Relaxed structures: Pm-3m NiAl(110) on I-43m Pd16S7(110)

9 cells of NiAl(110) on 2 of Pd16S7(110), with [2-21] along [001]; the film is strained by +4.5% and +4.5% in the plane and −2.2% along its normal. The learned potential PET-MAD placed the film on the substrate, for up to three pairs of terminations. DFT then relaxed up to 6 Å on each side of the interface, with the rest of the substrate held and the rest of the film rigid, and the same atoms of each slab alone.

The interface (54 Al, 54 Ni, 64 Pd and 28 S atoms), relaxed in r2SCAN+rVV10:
200
Lattice="5.1709 7.3128 0 -10.3418 7.3128 0 0 0 35.84" pbc="T T F"
S -0.801 2.208 6.64
S -5.098 3.763 6.581
S 2.658 3.763 6.581
S -7.996 7.3 6.64
S -0.24 7.3 6.64
S -3.386 9.521 6.64
Pd -2.921 3.132 6.789
Pd -6.42 5.606 6.786
Pd 1.336 5.606 6.786
Pd -5.506 10.444 6.789
Pd -1.923 5.687 6.95
Pd -4.341 7.395 6.953
Pd 3.416 7.395 6.953
Pd -4.508 13 6.95
Pd 0.663 0.944 8.116
Pd -1.922 8.257 8.116
Pd -0.401 3.869 8.197
Pd -6.561 8.222 8.197
Pd 1.195 8.222 8.197
Pd -2.986 11.182 8.197
Pd 2.203 3.114 8.729
S -3.388 6.177 8.672
S 4.368 6.177 8.672
Pd -0.382 10.427 8.729
Pd -3.027 3.994 9.353
Pd -5.568 5.788 9.351
Pd 2.188 5.788 9.351
Pd -5.613 11.307 9.353
S -0.008 5.434 9.823
S -5.214 9.116 9.821
S 2.543 9.116 9.821
S -2.593 12.746 9.823
Pd -0.433 2.133 10.359
Pd -8.185 7.617 10.358
Pd -0.429 7.617 10.358
Pd -3.019 9.446 10.359
Pd -3.012 6.708 10.873
Pd 4.744 6.708 10.873
S 1.774 2.511 10.973
S -0.812 9.824 10.973
Pd -1.324 4.563 11.441
Pd -5.598 7.586 11.441
Pd 2.158 7.586 11.441
Pd -3.909 11.876 11.441
Pd -4.571 4.505 11.543
Pd 3.185 4.505 11.543
Pd -1.326 1.861 12.941
S 0.002 0.006 13.006
S -2.744 3.695 13.033
Pd 0.795 3.673 13.017
S 1.796 5.947 13.037
S -5.955 5.965 13.038
Pd -8.153 6.672 12.966
Pd -0.399 6.676 12.969
S -2.586 7.318 13.008
Pd -3.919 9.171 12.955
Pd -7.152 9.291 13.004
Pd 0.588 9.301 12.993
S -5.334 11.003 13.036
Pd -1.798 10.989 13.019
Pd -4.586 4.589 14.586
Pd -1.319 4.614 14.61
Pd 3.145 4.583 14.61
Pd -5.56 7.626 14.601
Pd 2.193 7.628 14.565
Pd -3.913 11.907 14.624
S -8.482 9.921 14.922
S -0.731 9.965 14.924
Pd 4.742 6.722 15.143
Pd -2.991 6.729 15.153
Pd -0.328 2.186 15.433
Pd -8.153 7.714 15.474
Pd -0.366 7.765 15.463
Pd -2.903 9.483 15.456
S -2.495 1.948 16.09
S -7.808 5.597 16.24
S -5.057 9.198 16.195
S -0.114 5.633 16.282
Pd -3.056 4.073 16.875
Pd -5.646 5.933 16.881
Pd 2.07 5.967 16.897
Pd -5.642 11.295 16.853
Pd -0.48 10.585 17.219
Pd 2.126 3.324 17.259
S 4.289 6.192 17.384
S -3.424 6.304 17.437
Pd -0.514 3.738 17.609
Pd -3.11 11.072 17.642
Pd -1.798 8.151 17.681
Pd -9.632 8.253 17.658
Pd -6.651 8.361 17.662
Pd 1.236 8.485 17.683
Al -2.341 2.31 19.245
Al -4.199 4.529 19.226
Al 1.04 4.702 19.292
Ni -6.759 12.079 19.299
Al -5.752 7.044 19.426
Al -0.511 7.103 19.413
Al -7.702 9.624 19.435
Ni -5.017 9.659 19.41
Ni -1.481 12.011 19.447
Ni -3.194 6.999 19.525
Ni 2.019 6.989 19.526
Ni -8.282 7.114 19.529
Al 4.581 7.252 19.489
Al -2.468 9.584 19.48
Ni -0.043 9.583 19.544
Al -4.18 12.1 19.452
Ni -1.633 4.739 19.609
Ni 0.121 2.364 19.667
Ni -3.306 3.464 21.313
Ni -4.897 5.83 21.3
Ni -6.668 8.416 21.349
Al -4.133 8.353 21.336
Al 1.067 8.361 21.326
Al -5.889 10.839 21.317
Ni 1.868 3.532 21.386
Al -7.506 5.905 21.389
Ni 0.238 5.888 21.364
Al 2.834 5.892 21.393
Ni -1.557 8.33 21.391
Al -9.246 8.367 21.409
Ni 3.597 8.404 21.364
Ni -3.34 10.802 21.395
Al -0.723 10.807 21.417
Ni -4.921 13.267 21.371
Al -0.725 3.536 21.458
Al -2.378 5.921 21.467
Al -2.414 2.282 23.341
Al -4.108 4.698 23.345
Al -5.811 7.138 23.311
Al -0.644 7.148 23.341
Ni -8.386 7.156 23.341
Ni -3.247 7.173 23.35
Ni 1.921 7.163 23.323
Al 4.505 7.155 23.338
Al -7.557 9.595 23.338
Ni -4.996 9.584 23.309
Al -2.405 9.587 23.343
Ni 0.195 9.579 23.334
Ni -6.695 12.002 23.336
Ni 0.175 2.262 23.363
Ni -1.507 4.721 23.402
Al 1.069 4.723 23.365
Al -4.116 12.034 23.353
Ni -1.523 12.03 23.36
Ni -3.246 3.496 25.317
Al -0.659 3.497 25.303
Ni 1.924 3.496 25.317
Al -7.554 5.935 25.303
Ni -4.97 5.934 25.317
Al -2.383 5.935 25.303
Ni 0.201 5.934 25.317
Al 2.788 5.935 25.303
Al -9.277 8.372 25.303
Ni -6.694 8.371 25.317
Al -4.106 8.372 25.303
Ni -1.523 8.371 25.317
Al 1.064 8.372 25.303
Ni 3.648 8.371 25.317
Al -5.83 10.81 25.303
Ni -3.247 10.809 25.317
Al -0.659 10.81 25.303
Ni -4.97 13.247 25.317
Ni 0.209 2.283 27.235
Ni -1.515 4.721 27.235
Ni -8.409 7.158 27.235
Ni -3.238 7.158 27.235
Ni 1.932 7.159 27.235
Ni -4.962 9.596 27.235
Ni 0.209 9.596 27.235
Ni -6.686 12.034 27.235
Ni -1.515 12.034 27.235
Al -2.382 2.281 27.286
Al -4.105 4.719 27.286
Al 1.065 4.719 27.286
Al -5.829 7.156 27.286
Al -0.658 7.156 27.286
Al 4.513 7.156 27.286
Al -7.553 9.594 27.286
Al -2.382 9.594 27.286
Al -4.105 12.031 27.286
Ni -3.239 3.503 29.147
Ni 1.932 3.503 29.147
Ni -4.962 5.941 29.147
Ni 0.208 5.941 29.147
Ni -6.686 8.379 29.147
Ni -1.515 8.379 29.147
Ni 3.656 8.378 29.147
Ni -3.239 10.816 29.147
Ni -4.962 13.254 29.147
Al -0.656 3.501 29.256
Al -7.551 5.939 29.256
Al -2.38 5.939 29.256
Al 2.791 5.939 29.256
Al -9.274 8.377 29.256
Al -4.103 8.377 29.256
Al 1.068 8.377 29.256
Al -5.827 10.814 29.256
Al -0.656 10.814 29.256

The strained slab of Pm-3m NiAl(110) alone (54 Al and 54 Ni atoms), relaxed in r2SCAN+rVV10:
108
Lattice="5.1709 7.3128 0 -10.3418 7.3128 0 0 0 23.04" pbc="T T F"
Al -2.377 2.289 6.584
Al -4.1 4.726 6.584
Al 1.071 4.726 6.584
Al -5.824 7.164 6.584
Al -0.653 7.164 6.584
Al 4.518 7.164 6.584
Al -7.547 9.602 6.583
Al -2.377 9.602 6.583
Al -4.1 12.039 6.584
Ni 0.21 2.288 6.714
Ni -6.685 4.726 6.714
Ni -1.514 4.727 6.714
Ni -8.409 7.165 6.714
Ni -3.238 7.165 6.714
Ni 1.933 7.165 6.714
Ni -4.961 9.601 6.714
Ni 0.209 9.602 6.714
Ni -6.685 12.04 6.714
Ni -3.238 3.507 8.6
Al -0.653 3.507 8.569
Ni 1.933 3.507 8.599
Al -7.548 5.945 8.569
Ni -4.962 5.944 8.6
Al -2.377 5.945 8.569
Ni 0.209 5.944 8.599
Al 2.794 5.945 8.569
Al -9.271 8.382 8.569
Ni -6.686 8.382 8.599
Al -4.1 8.382 8.57
Ni -1.515 8.382 8.6
Al 1.07 8.382 8.569
Ni 3.656 8.382 8.599
Al -5.824 10.82 8.569
Ni -3.239 10.82 8.6
Al -0.653 10.82 8.569
Ni -4.962 13.257 8.599
Al -2.376 2.288 10.546
Ni 0.209 2.288 10.537
Al -4.1 4.726 10.546
Ni -1.514 4.726 10.537
Al 1.071 4.726 10.546
Ni -8.409 7.163 10.537
Al -5.824 7.163 10.546
Ni -3.238 7.163 10.537
Al -0.652 7.163 10.546
Ni 1.933 7.163 10.537
Al 4.518 7.163 10.546
Al -7.547 9.601 10.546
Ni -4.962 9.6 10.537
Al -2.376 9.601 10.546
Ni 0.209 9.6 10.537
Ni -6.685 12.039 10.537
Al -4.1 12.039 10.546
Ni -1.515 12.039 10.537
Ni -3.238 3.507 12.512
Al -0.651 3.507 12.498
Ni 1.933 3.507 12.512
Al -7.545 5.945 12.498
Ni -4.962 5.944 12.512
Al -2.374 5.945 12.498
Ni 0.209 5.944 12.512
Al 2.797 5.945 12.498
Al -9.269 8.383 12.498
Ni -6.685 8.382 12.512
Al -4.098 8.383 12.498
Ni -1.514 8.382 12.512
Al 1.073 8.383 12.498
Ni 3.656 8.382 12.512
Al -5.822 10.82 12.498
Ni -3.238 10.819 12.512
Al -0.651 10.82 12.498
Ni -4.962 13.257 12.512
Ni 0.217 2.294 14.43
Ni -6.677 4.731 14.43
Ni -1.506 4.731 14.43
Ni -8.401 7.169 14.43
Ni -3.23 7.169 14.43
Ni 1.941 7.169 14.43
Ni -4.954 9.607 14.43
Ni 0.217 9.607 14.43
Ni -6.677 12.044 14.43
Al -2.373 2.291 14.481
Al -4.097 4.729 14.481
Al 1.074 4.729 14.481
Al -5.821 7.166 14.481
Al -0.65 7.167 14.481
Al 4.521 7.167 14.481
Al -7.544 9.604 14.481
Al -2.373 9.604 14.481
Al -4.097 12.042 14.481
Ni -1.507 1.076 16.342
Ni -3.23 3.514 16.342
Ni 1.941 3.514 16.342
Ni -4.954 5.951 16.342
Ni 0.217 5.951 16.342
Ni -6.677 8.389 16.342
Ni -1.507 8.389 16.342
Ni -3.23 10.826 16.342
Ni -4.954 13.264 16.342
Al -0.647 3.512 16.451
Al -7.542 5.949 16.451
Al -2.371 5.949 16.451
Al 2.8 5.949 16.451
Al -9.266 8.387 16.451
Al -4.095 8.387 16.451
Al 1.076 8.387 16.451
Al -5.818 10.825 16.451
Al -0.648 10.825 16.451

The interface (54 Al, 54 Ni, 64 Pd and 28 S atoms), relaxed in r2SCAN+rVV10:
200
Lattice="5.1709 7.3128 0 -10.3418 7.3128 0 0 0 35.84" pbc="T T F"
Pd 0.542 0.77 6.516
Pd -2.044 8.082 6.516
Pd -0.457 3.764 6.576
Pd -6.637 8.133 6.574
Pd 1.119 8.133 6.574
Pd -3.043 11.077 6.576
S -3.376 6.198 6.794
S 4.38 6.198 6.794
Pd -8.204 10.328 7.197
Pd -0.448 10.328 7.197
Pd -3.035 4.003 7.465
Pd -5.559 5.784 7.468
Pd 2.197 5.784 7.468
Pd -5.621 11.316 7.465
S -2.552 1.847 7.859
S -7.755 5.52 7.865
S 0.001 5.52 7.865
S -5.137 9.16 7.859
Pd -0.41 2.081 8.675
Pd -8.245 7.624 8.674
Pd -0.488 7.624 8.674
Pd -2.995 9.394 8.675
Pd -3.087 6.606 9.082
Pd 4.67 6.606 9.082
S 1.755 2.487 9.363
S -0.83 9.8 9.363
Pd -5.594 7.652 9.548
Pd 2.162 7.652 9.548
Pd -1.269 4.587 9.554
Pd -3.854 11.899 9.554
Pd -4.621 4.433 9.689
Pd 3.136 4.433 9.689
S -2.728 3.682 11.15
S -5.972 5.975 11.145
S 1.785 5.975 11.145
S -5.314 10.995 11.15
Pd -1.329 1.842 11.215
Pd 0.748 3.666 11.21
Pd -8.175 6.679 11.214
Pd -0.419 6.679 11.214
S -2.616 7.279 11.193
S 5.14 7.279 11.193
Pd -7.136 9.239 11.206
Pd -3.914 9.155 11.215
Pd 0.62 9.239 11.206
Pd -1.838 10.979 11.21
Pd -4.571 4.505 12.664
Pd 3.185 4.505 12.664
Pd -1.324 4.563 12.766
Pd -5.598 7.586 12.766
Pd 2.158 7.586 12.766
Pd -3.909 11.876 12.766
S -8.523 9.882 13.21
S -0.749 9.862 13.186
Pd -3.009 6.72 13.339
Pd 4.743 6.707 13.341
Pd -0.371 2.156 13.819
Pd -8.16 7.679 13.826
Pd -0.428 7.662 13.838
Pd -2.931 9.502 13.821
S -2.562 1.828 14.332
S -5.107 9.148 14.311
S -0.068 5.477 14.416
S -2.617 12.812 14.366
Pd -3.028 3.972 14.882
Pd -5.611 5.781 14.89
Pd 2.117 5.755 14.91
Pd -5.619 11.257 14.906
Pd 2.13 3.026 15.45
Pd -0.412 10.398 15.405
S 4.298 6.106 15.538
S -3.426 6.156 15.537
Pd -6.382 8.246 15.926
Pd 1.301 8.232 15.941
Pd -0.488 3.876 15.998
Pd -9.769 8.031 15.999
Pd -2.033 8.179 16.045
Pd -3.028 11.317 16.027
S -0.756 2.061 17.449
Pd -2.913 2.968 17.535
Pd -6.551 5.606 17.536
Pd 1.083 5.566 17.526
Pd 3.318 7.267 17.497
S -0.259 7.509 17.484
S -7.916 7.565 17.483
Pd -2.023 5.683 17.56
Pd -4.327 7.413 17.564
S -3.28 9.688 17.642
Pd -5.597 10.27 17.563
S 0.002 10.963 17.638
Pd -4.704 12.923 17.606
S 2.372 3.514 17.762
Ni -7.588 9.038 19.297
Al 0.357 9.104 19.336
Al -1.35 4.173 19.391
Al -6.39 11.713 19.403
Al 0.282 1.719 19.528
Ni -3.947 4.394 19.467
Al -8.37 6.445 19.497
Ni -0.563 6.668 19.527
Al -4.953 8.912 19.533
Ni -3.859 11.278 19.466
Ni -2.265 1.606 19.621
Ni 1.234 4.012 19.618
Al 2.079 6.589 19.556
Al -3.117 6.671 19.577
Ni -2.339 9.125 19.607
Al -1.393 11.455 19.569
Ni -5.663 6.556 19.706
Ni 4.61 6.715 19.752
Al -3.134 2.978 21.398
Ni -0.552 3.003 21.396
Ni -2.229 5.358 21.415
Al 0.336 5.388 21.423
Ni -9.182 7.772 21.433
Al -6.663 7.839 21.421
Ni 1.108 7.873 21.378
Ni -0.511 10.205 21.408
Ni -5.736 10.265 21.396
Al -4.814 5.333 21.514
Ni 2.967 5.316 21.46
Ni -7.429 5.363 21.471
Ni -4.048 7.827 21.504
Al -1.427 7.835 21.46
Al -8.259 10.202 21.462
Al -3.15 10.241 21.514
Al -4.806 12.63 21.466
Al 3.716 7.85 21.559
Al 0.302 1.732 23.408
Ni -2.29 1.763 23.436
Ni -3.987 4.112 23.436
Al -1.402 4.161 23.412
Ni 1.188 4.163 23.401
Al -8.307 6.587 23.425
Ni -5.727 6.608 23.405
Al -3.127 6.569 23.419
Ni -0.55 6.588 23.402
Al 2.017 6.601 23.396
Ni 4.617 6.568 23.421
Ni -7.48 8.997 23.415
Al -4.897 9.043 23.428
Ni -2.31 9.002 23.442
Al 0.306 9.019 23.418
Al -6.573 11.439 23.429
Al -1.394 11.444 23.422
Ni -3.969 11.476 23.447
Al -3.139 2.93 25.379
Ni -0.555 2.929 25.393
Al 2.032 2.93 25.379
Ni -7.45 5.367 25.393
Al -4.862 5.367 25.379
Ni -2.279 5.367 25.393
Al 0.308 5.367 25.379
Ni 2.892 5.367 25.393
Ni -9.174 7.804 25.393
Al -6.586 7.805 25.379
Ni -4.003 7.804 25.393
Al -1.415 7.805 25.379
Ni 1.168 7.804 25.393
Al 3.756 7.805 25.379
Ni -5.726 10.242 25.393
Al -3.139 10.242 25.379
Ni -0.555 10.242 25.393
Al -4.862 12.68 25.379
Ni -2.271 1.716 27.311
Ni -3.994 4.154 27.311
Ni 1.176 4.154 27.311
Ni -5.718 6.591 27.311
Ni -0.547 6.591 27.311
Ni 4.624 6.591 27.311
Ni -7.442 9.029 27.311
Ni -2.271 9.029 27.311
Ni -3.994 11.466 27.311
Al 0.309 1.714 27.362
Al -1.414 4.151 27.362
Al -8.309 6.589 27.362
Al -3.138 6.589 27.362
Al 2.033 6.589 27.362
Al -4.862 9.027 27.362
Al 0.309 9.027 27.362
Al -6.585 11.464 27.362
Al -1.414 11.464 27.362
Ni -0.547 2.936 29.223
Ni -7.442 5.374 29.223
Ni -2.271 5.374 29.223
Ni 2.9 5.374 29.223
Ni -9.166 7.811 29.223
Ni -3.995 7.811 29.223
Ni 1.176 7.811 29.223
Ni -5.718 10.249 29.223
Ni -0.548 10.249 29.223
Al -3.136 2.934 29.332
Al 2.035 2.934 29.332
Al -4.859 5.372 29.332
Al 0.312 5.372 29.332
Al -6.583 7.809 29.332
Al -1.412 7.809 29.332
Al 3.759 7.809 29.332
Al -3.136 10.247 29.332
Al -4.859 12.684 29.332
